Relaxed surfaces of K2TiTeO6 (P-31c)

Miller indices refer to the conventional cell with roughly a = 5.3 Å, c = 11.9 Å. A slab's termination, or an adsorbate's site, needn't be the most stable one. Unless it was free, the lattice is the bulk crystal's, which may come from another functional.

A (0001) slab (4 K, 12 O, 2 Te and 2 Ti atoms), relaxed in r2SCAN+rVV10:
20
Lattice="5.291 0 0 -2.6455 4.5821 0 0 0 26.6151" pbc="T T F"
K 2.645 1.527 7.936
O -0.501 1.491 9.211
O 1.605 3.403 9.211
O -1.104 4.271 9.211
Ti 0 3.055 10.257
Te 0 0 10.359
O 0.519 1.517 11.43
O -1.591 3.374 11.43
O 1.072 4.273 11.43
K 2.645 1.527 12.882
K 0 3.055 13.733
O 1.574 0.309 15.185
O 4.236 1.208 15.185
O 2.126 3.065 15.185
Te 0 0 16.257
Ti 2.645 1.527 16.358
O 3.749 0.311 17.404
O 1.04 1.179 17.404
O 3.147 3.091 17.404
K 0 3.055 18.679

A (0001) slab (8 K, 24 O, 4 Te and 4 Ti atoms), relaxed in r2SCAN+rVV10 with the first 22 atoms held:
40
Lattice="5.291 0 0 -2.6455 4.5821 0 0 0 38.576" pbc="T T F"
K 2.645 1.527 12.855
K 0 3.055 13.76
O 1.56 0.31 15.188
O 4.242 1.196 15.188
O 2.134 3.076 15.188
Te 0 0 16.298
Ti 2.645 1.527 16.298
O 3.731 0.31 17.408
O 1.049 1.196 17.408
O 3.157 3.076 17.408
K 0 3.055 18.835
K 2.645 1.527 19.741
O -0.511 1.506 21.168
O 1.597 3.386 21.168
O -1.085 4.272 21.168
Te 0 0 22.278
Ti 0 3.055 22.278
O 0.511 1.506 23.389
O -1.597 3.386 23.389
O 1.085 4.272 23.389
K 2.645 1.527 24.816
K 0 3.055 25.721
K 2.645 1.527 7.931
O -0.503 1.491 9.208
O 1.606 3.401 9.208
O -1.103 4.272 9.208
Ti 0 3.055 10.258
Te 0 0 10.353
O 0.514 1.518 11.427
O -1.588 3.378 11.427
O 1.074 4.268 11.427
O 1.571 0.314 27.149
O 4.234 1.204 27.149
O 2.132 3.065 27.149
Te 0 0 28.223
Ti 2.645 1.527 28.318
O 3.748 0.31 29.368
O 1.04 1.181 29.368
O 3.149 3.091 29.368
K 0 3.055 30.645
